Relaxed surfaces of BiInO3 (Pna21)

Miller indices refer to the conventional cell with roughly a = 6.1 Å, b = 5.7 Å, c = 8.4 Å. A slab's termination, or an adsorbate's site, needn't be the most stable one. Unless it was free, the lattice is the bulk crystal's, which may come from another functional.

A (100) slab with H added as an adsorbate (8 Bi, 1 H, 8 In and 24 O atoms, net moment 1 μB), relaxed in r2SCAN with the first 28 atoms held:
41
Lattice="5.6259 0 0 0 8.4353 0 0 0 25.851" pbc="T T F"
O 4.022 1.776 6.133
O 3.784 5.888 6.19
Bi 3.066 8.432 6.668
O 0.687 4.002 6.854
In 0.028 2.056 7.32
In 5.516 5.97 7.319
Bi 2.794 4.38 7.373
O 4.965 8.075 7.557
O 1.795 1.181 8.187
O 1.817 6.185 8.18
O 4.492 5.385 9.089
O 4.746 1.912 9.248
Bi 5.539 8.372 9.83
O 2.111 3.886 9.884
In 2.754 1.87 10.068
In 2.763 6.023 10.205
O 3.412 8.096 10.363
Bi 5.608 4.193 10.641
O 0.895 6.104 11.243
O 1.091 1.208 11.354
O 3.904 5.426 11.997
O 3.707 1.886 12.108
Bi 2.795 8.411 12.709
O 0.599 3.878 12.988
In 5.576 1.806 13.146
In 5.567 6.087 13.283
Bi 2.726 4.154 13.521
O 4.924 8.104 13.467
O 1.664 1.16 14.247
O 1.916 6.102 14.168
O 4.522 5.281 14.967
O 4.655 1.966 15.222
Bi 5.431 8.397 15.837
O 1.952 3.788 15.861
In 2.649 1.78 15.982
In 2.745 6.123 16.251
O 3.386 8.224 16.43
Bi 5.568 4.348 16.624
O 0.782 6.208 17.01
O 1.044 1.346 17.373
H 1.385 0.74 18.044

A (100) slab with H added as an adsorbate (8 Bi, 1 H, 8 In and 24 O atoms), relaxed in r2SCAN with the first 28 atoms held:
41
Lattice="5.6259 0 0 0 8.4353 0 0 0 25.851" pbc="T T F"
O 4.022 1.776 6.133
O 3.784 5.888 6.19
Bi 3.066 8.432 6.668
O 0.687 4.002 6.854
In 0.028 2.056 7.32
In 5.516 5.97 7.319
Bi 2.794 4.38 7.373
O 4.965 8.075 7.557
O 1.795 1.181 8.187
O 1.817 6.185 8.18
O 4.492 5.385 9.089
O 4.746 1.912 9.248
Bi 5.539 8.372 9.83
O 2.111 3.886 9.884
In 2.754 1.87 10.068
In 2.763 6.023 10.205
O 3.412 8.096 10.363
Bi 5.608 4.193 10.641
O 0.895 6.104 11.243
O 1.091 1.208 11.354
O 3.904 5.426 11.997
O 3.707 1.886 12.108
Bi 2.795 8.411 12.709
O 0.599 3.878 12.988
In 5.576 1.806 13.146
In 5.567 6.087 13.283
Bi 2.726 4.154 13.521
O 4.924 8.104 13.467
O 1.703 1.2 14.242
O 1.908 6.126 14.189
O 4.561 5.227 15.034
O 4.621 2.179 15.161
O 1.961 3.809 15.858
In 2.635 1.735 16.05
Bi 5.549 8.391 15.966
In 2.822 6.136 16.161
Bi 5.552 3.713 16.484
O 3.468 8.275 16.515
O 0.796 1.574 17.122
O 0.868 6.389 17.199
H 1.052 6.58 18.128

A (100) slab with H added as an adsorbate (8 Bi, 1 H, 8 In and 24 O atoms, net moment 1 μB), relaxed in r2SCAN with the first 28 atoms held:
41
Lattice="5.6259 0 0 0 8.4353 0 0 0 25.851" pbc="T T F"
O 4.022 1.776 6.133
O 3.784 5.888 6.19
Bi 3.066 8.432 6.668
O 0.687 4.002 6.854
In 0.028 2.056 7.32
In 5.516 5.97 7.319
Bi 2.794 4.38 7.373
O 4.965 8.075 7.557
O 1.795 1.181 8.187
O 1.817 6.185 8.18
O 4.492 5.385 9.089
O 4.746 1.912 9.248
Bi 5.539 8.372 9.83
O 2.111 3.886 9.884
In 2.754 1.87 10.068
In 2.763 6.023 10.205
O 3.412 8.096 10.363
Bi 5.608 4.193 10.641
O 0.895 6.104 11.243
O 1.091 1.208 11.354
O 3.904 5.426 11.997
O 3.707 1.886 12.108
Bi 2.795 8.411 12.709
O 0.599 3.878 12.988
In 5.576 1.806 13.146
In 5.567 6.087 13.283
Bi 2.726 4.154 13.521
O 4.924 8.104 13.467
O 1.688 1.19 14.23
O 1.909 6.114 14.217
O 4.557 5.215 15.005
O 4.584 2.182 15.171
O 1.936 3.783 15.85
In 2.605 1.72 16.033
Bi 5.533 8.377 15.962
In 2.813 6.095 16.22
Bi 5.521 3.736 16.463
O 3.456 8.275 16.496
O 0.791 1.554 17.118
O 0.809 6.391 17.174
H 0.964 6.576 18.109

A (100) slab (8 Bi, 8 In and 24 O atoms), relaxed in r2SCAN with the first 28 atoms held:
40
Lattice="5.6259 0 0 0 8.4353 0 0 0 25.851" pbc="T T F"
O 4.022 1.776 6.133
O 3.784 5.888 6.19
Bi 3.066 8.432 6.668
O 0.687 4.002 6.854
In 0.028 2.056 7.32
In 5.516 5.97 7.319
Bi 2.794 4.38 7.373
O 4.965 8.075 7.557
O 1.795 1.181 8.187
O 1.817 6.185 8.18
O 4.492 5.385 9.089
O 4.746 1.912 9.248
Bi 5.539 8.372 9.83
O 2.111 3.886 9.884
In 2.754 1.87 10.068
In 2.763 6.023 10.205
O 3.412 8.096 10.363
Bi 5.608 4.193 10.641
O 0.895 6.104 11.243
O 1.091 1.208 11.354
O 3.904 5.426 11.997
O 3.707 1.886 12.108
Bi 2.795 8.411 12.709
O 0.599 3.878 12.988
In 5.576 1.806 13.146
In 5.567 6.087 13.283
Bi 2.726 4.154 13.521
O 4.924 8.104 13.467
O 1.932 6.129 14.103
O 1.679 1.17 14.261
O 4.629 1.97 15.171
O 4.606 5.399 15.163
O 2.154 3.86 15.795
Bi 5.606 0.164 15.978
In 2.702 1.754 16.032
In 2.839 6.275 16.031
O 3.498 8.221 16.496
Bi 0.251 4.216 16.679
O 0.971 1.67 17.163
O 1.202 5.999 17.211

A (100) slab (8 Bi, 8 In and 24 O atoms), relaxed in HSE06+D4 with the first 28 atoms held:
40
Lattice="5.6259 0 0 0 8.4353 0 0 0 25.851" pbc="T T F"
O 4.022 1.776 6.133
O 3.784 5.888 6.19
Bi 3.066 8.432 6.668
O 0.687 4.002 6.854
In 0.028 2.056 7.32
In 5.516 5.97 7.319
Bi 2.794 4.38 7.373
O 4.965 8.075 7.557
O 1.795 1.181 8.187
O 1.817 6.185 8.18
O 4.492 5.385 9.089
O 4.746 1.912 9.248
Bi 5.539 8.372 9.83
O 2.111 3.886 9.884
In 2.754 1.87 10.068
In 2.763 6.023 10.205
O 3.412 8.096 10.363
Bi 5.608 4.193 10.641
O 0.895 6.104 11.243
O 1.091 1.208 11.354
O 3.904 5.426 11.997
O 3.707 1.886 12.108
Bi 2.795 8.411 12.709
O 0.599 3.878 12.988
In 5.576 1.806 13.146
In 5.567 6.087 13.283
Bi 2.726 4.154 13.521
O 4.924 8.104 13.467
O 1.934 6.113 14.093
O 1.675 1.146 14.244
O 4.629 1.954 15.151
O 4.617 5.406 15.159
O 2.148 3.818 15.739
Bi 5.607 0.17 15.934
In 2.701 1.737 15.996
In 2.86 6.298 15.994
O 3.513 8.222 16.459
Bi 0.28 4.218 16.633
O 0.978 1.641 17.119
O 1.258 5.954 17.178

A (100) slab with H added as an adsorbate (8 Bi, 1 H, 8 In and 24 O atoms, net moment 1 μB), relaxed in HSE06+D4 with the first 28 atoms held:
41
Lattice="5.6259 0 0 0 8.4353 0 0 0 25.851" pbc="T T F"
O 4.022 1.776 6.133
O 3.784 5.888 6.19
Bi 3.066 8.432 6.668
O 0.687 4.002 6.854
In 0.028 2.056 7.32
In 5.516 5.97 7.319
Bi 2.794 4.38 7.373
O 4.965 8.075 7.557
O 1.795 1.181 8.187
O 1.817 6.185 8.18
O 4.492 5.385 9.089
O 4.746 1.912 9.248
Bi 5.539 8.372 9.83
O 2.111 3.886 9.884
In 2.754 1.87 10.068
In 2.763 6.023 10.205
O 3.412 8.096 10.363
Bi 5.608 4.193 10.641
O 0.895 6.104 11.243
O 1.091 1.208 11.354
O 3.904 5.426 11.997
O 3.707 1.886 12.108
Bi 2.795 8.411 12.709
O 0.599 3.878 12.988
In 5.576 1.806 13.146
In 5.567 6.087 13.283
Bi 2.726 4.154 13.521
O 4.924 8.104 13.467
O 1.918 6.09 14.148
O 1.656 1.139 14.223
O 4.528 5.272 14.942
O 4.643 1.941 15.2
O 1.937 3.76 15.801
Bi 5.409 8.402 15.798
In 2.635 1.77 15.94
In 2.741 6.139 16.219
O 3.384 8.225 16.379
Bi 5.587 4.341 16.566
O 0.788 6.179 16.971
O 1.058 1.351 17.335
H 1.389 0.751 18.011
